Relaxed surfaces of Cu2CdSiTe2Se2 (C2)

Miller indices refer to the conventional cell with roughly a = 12.8 Å, b = 6.0 Å, c = 6.0 Å, beta = 117.7°. A slab's termination, or an adsorbate's site, needn't be the most stable one. Unless it was free, the lattice is the bulk crystal's, which may come from another functional.

A (100) slab (3 Cd, 6 Cu, 6 Se, 3 Si and 6 Te atoms), relaxed in r2SCAN:
24
Lattice="5.9304 0 0 0 5.95 0 0 0 31.4432" pbc="T T F"
Cu 5.808 2.872 8.392
Te 3.917 4.367 8.359
Se 1.597 1.444 8.598
Cd 5.619 0.059 9.968
Si 2.7 2.868 10.042
Se 4.054 1.659 11.498
Te 1.334 4.34 11.597
Cu 2.81 0.079 12.86
Cu 5.473 3.039 12.891
Te 1.002 1.361 14.171
Se 4.241 4.625 14.245
Cd 2.594 3.106 15.722
Si 5.559 5.846 15.722
Se 0.946 4.625 17.198
Te 4.185 1.361 17.272
Cu 2.377 0.079 18.584
Cu 5.644 3.039 18.552
Te 3.853 4.34 19.846
Se 1.134 1.659 19.945
Si 2.487 2.868 21.401
Cd 5.499 0.059 21.475
Se 3.59 1.444 22.846
Cu 5.309 2.872 23.051
Te 1.27 4.367 23.084

A (100) slab (3 Cd, 6 Cu, 6 Se, 3 Si and 6 Te atoms), relaxed in r2SCAN with the first 12 atoms held:
24
Lattice="5.9304 0 0 0 5.95 0 0 0 30.1611" pbc="T T F"
Se 1.188 4.585 11.51
Te 4.438 1.33 11.592
Cu 2.629 0.032 12.88
Cu 5.894 3.007 12.885
Te 4.086 4.305 14.173
Se 1.405 1.61 14.255
Cd 5.683 0.093 15.727
Si 2.717 2.839 15.727
Se 4.03 1.61 17.2
Te 1.348 4.305 17.282
Cu 2.805 0.032 18.575
Cu 5.471 3.007 18.569
Te 1.983 0.783 8.098
Se 5.031 3.793 8.344
Cu 5.765 1.71 9.334
Cu 3.974 5.843 9.406
Si 0.293 5.392 9.525
Cd 2.775 2.982 10.07
Te 1 1.333 19.83
Se 4.232 4.575 19.909
Si 5.586 5.78 21.419
Cd 2.642 3.006 21.525
Se 0.913 4.549 22.8
Te 4.241 1.227 22.991
